Relaxed structures: P6/mmm LaZn5(0001) on P3221 SiO2(10-10)

2 cells of LaZn5(0001) on 2 of SiO2(10-10), with [11-20] along [0001]; the film is strained by +4.0% and −0.5% in the plane and −1.5% along its normal. The learned potential PET-MAD placed the film on the substrate, for up to three pairs of terminations. DFT then relaxed up to 6 Å on each side of the interface, with the rest of the substrate held and the rest of the film rigid, and the same atoms of each slab alone.

The interface (6 La, 60 O, 30 Si and 30 Zn atoms), relaxed in r2SCAN+rVV10:
126
Lattice="0 5.3827 0 -9.748 0 0 0 0 46.08" pbc="T T F"
O -5.275 4.505 6.501
O -0.401 4.505 6.501
Si -4.905 3.753 7.752
Si -0.031 3.753 7.752
O -5.613 2.419 8.294
O -0.739 2.419 8.294
O -8.673 4.196 8.848
O -3.799 4.196 8.848
O -7.62 1.178 9.438
O -2.746 1.178 9.438
Si -6.153 1.794 9.684
Si -1.279 1.794 9.684
Si -8.588 5.38 9.96
Si -3.714 5.38 9.96
O -5.193 0.599 10.19
O -0.319 0.599 10.19
O -6.186 2.972 10.786
O -1.312 2.972 10.786
O -8.052 4.76 11.343
O -3.178 4.76 11.343
Si -7.129 3.579 11.946
Si -2.255 3.579 11.946
O -8.072 2.396 12.511
O -3.198 2.396 12.511
O -6.204 4.193 13.111
O -1.33 4.193 13.111
O -5.219 1.19 13.68
O -0.345 1.19 13.68
Si -8.616 1.794 13.906
Si -3.742 1.794 13.906
Si -6.179 0 14.206
Si -1.305 0 14.206
O -7.656 0.604 14.431
O -2.782 0.604 14.431
O -8.641 2.984 15
O -3.767 2.984 15
O -5.636 4.779 15.598
O -0.762 4.779 15.598
Si -9.575 3.588 16.166
Si -4.701 3.588 16.166
O -5.636 2.398 16.734
O -0.762 2.398 16.734
O -8.641 4.193 17.332
O -3.767 4.193 17.332
O -7.656 1.19 17.901
O -2.782 1.19 17.901
Si -6.179 1.794 18.127
Si -1.305 1.794 18.127
Si -8.616 0 18.427
Si -3.742 0 18.427
O -5.219 0.604 18.652
O -0.345 0.604 18.652
O -6.204 2.984 19.221
O -1.33 2.984 19.221
O -8.073 4.779 19.819
O -3.199 4.779 19.819
Si -7.138 3.588 20.387
Si -2.264 3.588 20.387
O -8.073 2.398 20.955
O -3.199 2.398 20.955
O -6.204 4.193 21.553
O -1.33 4.193 21.553
O -5.219 1.19 22.122
O -0.345 1.19 22.122
Si -8.616 1.794 22.348
Si -3.742 1.794 22.348
Si -6.181 0.007 22.64
Si -1.303 5.379 22.652
O -7.66 0.599 22.867
O -2.78 0.606 22.877
O -8.674 2.967 23.447
O -3.752 2.994 23.443
O -5.607 4.828 24.035
O -0.781 4.754 24.05
Si -9.608 3.55 24.62
Si -4.718 3.6 24.585
O -5.738 2.416 25.013
O -0.799 2.374 25.233
O -8.618 4.115 25.757
O -3.881 4.117 25.863
O -7.713 1.157 26.184
O -2.76 1.017 26.399
Si -6.286 1.876 26.417
Si -1.319 1.718 26.613
Si -8.497 5.286 26.877
O -5.265 0.736 27.046
Si -3.817 5.287 27.007
O -0.317 0.473 27.095
O -6.31 2.974 27.597
O -1.344 2.782 27.826
Zn -7.445 4.295 28.861
Zn -3.737 4.63 29.323
La -0.654 4.598 29.321
La -5.449 1.903 29.467
Zn -2.29 2.008 29.48
Zn -8.719 1.959 29.61
Zn -7.773 0.518 31.344
Zn -5.43 4.612 31.304
Zn -2.995 0.561 31.398
Zn -3.073 3.333 31.411
Zn -7.777 3.368 31.362
Zn -0.629 1.92 31.471
Zn -8.63 1.936 33.364
La -5.448 1.944 33.447
Zn -2.274 1.926 33.428
Zn -7.07 4.639 33.438
Zn -3.805 4.635 33.449
La -0.553 4.617 33.481
Zn -7.875 0.592 35.492
Zn -3.005 0.59 35.492
Zn -0.568 1.935 35.507
Zn -7.879 3.281 35.492
Zn -3.001 3.283 35.492
Zn -5.442 4.626 35.507
Zn -8.645 1.934 37.508
Zn -2.239 1.937 37.505
Zn -7.113 4.628 37.505
Zn -3.771 4.625 37.508
La -5.439 1.936 37.592
La -0.565 4.628 37.592
Zn -7.871 0.59 39.632
Zn -3.002 0.585 39.63
Zn -0.571 1.942 39.575
Zn -7.875 3.277 39.63
Zn -2.997 3.281 39.632
Zn -5.445 4.633 39.575

The strained slab of P6/mmm LaZn5(0001) alone (6 La and 30 Zn atoms), relaxed in r2SCAN+rVV10:
36
Lattice="0 5.3827 0 -9.748 0 0 0 0 24" pbc="T T F"
Zn -8.639 1.927 6.816
Zn -2.237 1.927 6.816
Zn -7.111 4.623 6.816
Zn -3.765 4.623 6.816
La -5.438 1.931 6.969
La -0.564 4.619 6.969
Zn -7.875 0.584 8.909
Zn -3.001 0.584 8.909
Zn -0.564 1.929 8.898
Zn -7.875 3.275 8.907
Zn -3.001 3.275 8.907
Zn -5.438 4.621 8.898
La -5.438 1.929 10.931
La -0.564 4.621 10.931
Zn -8.651 1.93 10.954
Zn -2.225 1.93 10.954
Zn -7.099 4.62 10.954
Zn -3.777 4.62 10.954
Zn -7.872 0.586 13.009
Zn -3.002 0.584 13.009
Zn -0.565 1.929 13.023
Zn -7.876 3.275 13.009
Zn -2.998 3.277 13.009
Zn -5.439 4.62 13.023
Zn -8.643 1.928 15.025
Zn -2.236 1.931 15.022
Zn -7.11 4.622 15.022
Zn -3.768 4.619 15.025
La -5.436 1.93 15.109
La -0.562 4.622 15.109
Zn -7.868 0.584 17.149
Zn -2.998 0.579 17.147
Zn -0.568 1.936 17.091
Zn -7.872 3.271 17.147
Zn -2.994 3.275 17.149
Zn -5.442 4.627 17.091

The interface (6 La, 60 O, 30 Si and 30 Zn atoms), relaxed in r2SCAN+rVV10:
126
Lattice="0 5.3827 0 -9.748 0 0 0 0 46.08" pbc="T T F"
O -8.764 3.945 6.917
O -3.89 3.945 6.917
O -6.995 0.761 7.156
O -2.122 0.761 7.156
Si -8.28 5.165 7.707
Si -3.406 5.165 7.707
Si -5.91 1.584 7.924
Si -1.036 1.584 7.924
O -9.342 1.032 8.013
O -4.468 1.032 8.013
O -6.19 2.802 8.869
O -1.316 2.802 8.869
O -7.778 4.863 9.271
O -2.904 4.863 9.271
Si -7.112 3.586 9.966
Si -2.238 3.586 9.966
O -8.122 2.469 10.541
O -3.248 2.469 10.541
O -6.176 4.16 11.152
O -1.302 4.16 11.152
O -5.216 1.18 11.675
O -0.342 1.18 11.675
Si -8.619 1.802 11.92
Si -3.745 1.802 11.92
Si -6.179 0 12.221
Si -1.305 0 12.221
O -7.656 0.604 12.447
O -2.782 0.604 12.447
O -8.641 2.984 13.015
O -3.767 2.984 13.015
O -5.636 4.779 13.613
O -0.762 4.779 13.613
Si -9.575 3.588 14.182
Si -4.701 3.588 14.182
O -5.636 2.398 14.75
O -0.762 2.398 14.75
O -8.641 4.193 15.348
O -3.767 4.193 15.348
O -7.656 1.19 15.916
O -2.782 1.19 15.916
Si -6.179 1.794 16.142
Si -1.305 1.794 16.142
Si -8.616 0 16.442
Si -3.742 0 16.442
O -5.219 0.604 16.668
O -0.345 0.604 16.668
O -6.204 2.984 17.236
O -1.33 2.984 17.236
O -8.073 4.779 17.834
O -3.199 4.779 17.834
Si -7.138 3.588 18.403
Si -2.264 3.588 18.403
O -8.073 2.398 18.971
O -3.199 2.398 18.971
O -6.204 4.193 19.569
O -1.33 4.193 19.569
O -5.219 1.19 20.137
O -0.345 1.19 20.137
Si -8.616 1.794 20.363
Si -3.742 1.794 20.363
Si -6.179 0 20.663
Si -1.305 0 20.663
O -7.656 0.604 20.889
O -2.782 0.604 20.889
O -8.641 2.984 21.457
O -3.767 2.984 21.457
O -5.641 4.792 22.058
O -0.76 4.769 22.055
Si -9.552 3.604 22.645
Si -4.714 3.587 22.602
O -5.673 2.373 23.081
O -0.704 2.449 23.333
O -8.604 4.24 23.785
O -3.769 4.177 23.765
O -2.722 1.162 24.316
O -7.669 1.202 24.413
Si -6.181 1.807 24.498
Si -1.284 1.796 24.691
Si -3.745 0.019 24.825
Si -8.594 5.373 24.935
O -5.239 0.602 25.002
O -0.319 0.597 25.214
O -6.155 3.068 25.506
O -1.382 2.924 25.887
O -3.278 4.792 26.239
O -8.093 4.673 26.331
O -3.75 2.196 26.801
Si -2.678 3.392 26.848
Si -6.941 3.528 26.842
O -7.97 2.324 27.346
La -9.552 3.656 28.477
La -4.331 1.361 28.737
Zn -7.685 1.11 28.947
Zn -6.083 4.125 28.954
Zn -2.684 4.049 29.137
Zn -1.203 0.983 29.202
Zn -6.885 2.63 30.904
Zn -4.496 3.866 30.94
Zn -9.264 1.354 31.009
Zn -2.05 2.566 31.042
Zn -6.915 5.279 30.985
Zn -2.111 5.238 31.191
Zn -7.628 1.281 33.015
Zn -6.125 3.902 33.025
La -4.476 1.214 33.094
Zn -1.229 1.286 33.051
Zn -2.844 3.872 33.112
La -9.326 3.979 33.093
Zn -9.33 1.236 35.145
Zn -6.893 2.583 35.131
Zn -2.015 2.585 35.131
Zn -4.456 3.928 35.145
Zn -6.889 5.276 35.131
Zn -2.019 5.274 35.131
Zn -7.66 1.235 37.147
Zn -1.253 1.239 37.143
Zn -6.127 3.93 37.143
Zn -2.786 3.927 37.147
La -4.453 1.238 37.23
La -9.327 3.93 37.23
Zn -9.333 1.244 39.213
Zn -4.459 3.935 39.213
Zn -6.89 2.579 39.269
Zn -2.011 2.583 39.271
Zn -6.885 5.274 39.271
Zn -2.016 5.27 39.269

The interface (6 La, 60 O, 30 Si and 30 Zn atoms), relaxed in r2SCAN+rVV10:
126
Lattice="0 5.3827 0 -9.748 0 0 0 0 46.08" pbc="T T F"
O -5.275 4.505 6.652
O -0.401 4.505 6.652
Si -4.905 3.753 7.903
Si -0.031 3.753 7.903
O -5.613 2.419 8.445
O -0.739 2.419 8.445
O -8.673 4.196 8.999
O -3.799 4.196 8.999
O -7.62 1.178 9.589
O -2.746 1.178 9.589
Si -6.153 1.794 9.835
Si -1.279 1.794 9.835
Si -8.588 5.38 10.11
Si -3.714 5.38 10.11
O -5.193 0.599 10.341
O -0.319 0.599 10.341
O -6.186 2.972 10.937
O -1.312 2.972 10.937
O -8.052 4.76 11.494
O -3.178 4.76 11.494
Si -7.129 3.579 12.097
Si -2.255 3.579 12.097
O -8.072 2.396 12.661
O -3.198 2.396 12.661
O -6.204 4.193 13.262
O -1.33 4.193 13.262
O -5.219 1.19 13.83
O -0.345 1.19 13.83
Si -8.616 1.794 14.056
Si -3.742 1.794 14.056
Si -6.179 0 14.356
Si -1.305 0 14.356
O -7.656 0.604 14.582
O -2.782 0.604 14.582
O -8.641 2.984 15.15
O -3.767 2.984 15.15
O -5.636 4.779 15.748
O -0.762 4.779 15.748
Si -9.575 3.588 16.317
Si -4.701 3.588 16.317
O -5.636 2.398 16.885
O -0.762 2.398 16.885
O -8.641 4.193 17.483
O -3.767 4.193 17.483
O -7.656 1.19 18.051
O -2.782 1.19 18.051
Si -6.179 1.794 18.277
Si -1.305 1.794 18.277
Si -8.616 0 18.577
Si -3.742 0 18.577
O -5.219 0.604 18.803
O -0.345 0.604 18.803
O -6.204 2.984 19.371
O -1.33 2.984 19.371
O -8.073 4.779 19.969
O -3.199 4.779 19.969
Si -7.138 3.588 20.538
Si -2.264 3.588 20.538
O -8.073 2.398 21.106
O -3.199 2.398 21.106
O -6.204 4.193 21.704
O -1.33 4.193 21.704
O -5.219 1.19 22.272
O -0.345 1.19 22.272
Si -8.616 1.794 22.498
Si -3.742 1.794 22.498
Si -6.17 0.001 22.797
Si -1.297 0.002 22.795
O -7.65 0.602 23.018
O -2.777 0.601 23.017
O -8.679 2.947 23.622
O -3.788 2.956 23.616
O -5.573 4.821 24.178
O -0.701 4.827 24.181
Si -9.538 3.641 24.793
Si -4.671 3.626 24.786
O -5.695 2.573 25.446
O -0.816 2.622 25.506
O -8.484 4.199 25.883
O -3.654 4.171 25.92
O -2.899 1.275 26.309
O -7.777 1.302 26.374
Si -6.265 1.782 26.718
Si -1.406 1.765 26.715
O -0.461 0.438 26.935
O -5.352 0.451 26.936
Si -8.603 0.015 26.974
Si -3.757 0.036 26.965
O -6.295 2.628 28.115
O -1.425 2.409 28.218
Zn -5.652 4.246 29.101
Zn -0.79 0.632 29.238
Zn -7.998 2.45 29.247
Zn -8.104 5.068 29.226
Zn -3.221 5.098 29.218
Zn -3.141 2.442 29.273
Zn -8.816 0.945 31.232
La -5.616 1.216 31.229
La -0.727 3.615 31.199
Zn -3.962 3.901 31.239
Zn -2.468 0.889 31.262
Zn -7.292 3.946 31.26
Zn -8.073 2.425 33.24
Zn -3.189 2.42 33.242
Zn -0.756 1.058 33.253
Zn -5.626 3.785 33.261
Zn -8.075 5.118 33.338
Zn -3.194 5.104 33.346
La -5.633 1.077 35.349
La -0.759 3.768 35.349
Zn -8.86 1.072 35.363
Zn -2.408 1.077 35.365
Zn -7.282 3.768 35.365
Zn -3.986 3.763 35.363
Zn -0.756 1.074 37.435
Zn -8.074 2.425 37.41
Zn -3.198 2.424 37.412
Zn -5.63 3.766 37.435
Zn -8.072 5.115 37.412
Zn -3.2 5.117 37.41
La -5.631 1.077 39.423
La -0.757 3.768 39.423
Zn -8.823 1.079 39.486
Zn -2.436 1.076 39.481
Zn -7.31 3.767 39.481
Zn -3.949 3.771 39.486

The strained slab of P6/mmm LaZn5(0001) alone (6 La and 30 Zn atoms), relaxed in r2SCAN+rVV10:
36
Lattice="0 5.3827 0 -9.748 0 0 0 0 24" pbc="T T F"
Zn -7.973 2.429 6.816
Zn -3.099 2.429 6.816
Zn -7.972 5.12 6.816
Zn -3.099 5.121 6.816
Zn -0.661 1.084 6.877
Zn -5.535 3.775 6.877
La -5.535 1.083 8.729
La -0.661 3.775 8.729
Zn -8.702 1.083 8.944
Zn -2.369 1.083 8.944
Zn -7.243 3.774 8.944
Zn -3.828 3.775 8.944
Zn -0.662 1.084 10.934
Zn -5.536 3.775 10.934
Zn -7.972 2.429 10.979
Zn -3.098 2.429 10.978
Zn -7.972 5.12 10.978
Zn -3.099 5.12 10.979
Zn -8.762 1.079 13.025
La -5.535 1.084 13.011
Zn -2.31 1.084 13.027
Zn -7.184 3.776 13.027
Zn -3.888 3.771 13.025
La -0.661 3.776 13.011
Zn -0.658 1.082 15.097
Zn -7.976 2.433 15.072
Zn -3.1 2.431 15.074
Zn -5.532 3.773 15.097
Zn -7.974 5.122 15.074
Zn -3.102 5.124 15.072
Zn -8.725 1.087 17.148
La -5.534 1.084 17.085
Zn -2.338 1.083 17.143
Zn -7.212 3.774 17.143
Zn -3.851 3.778 17.148
La -0.66 3.776 17.085
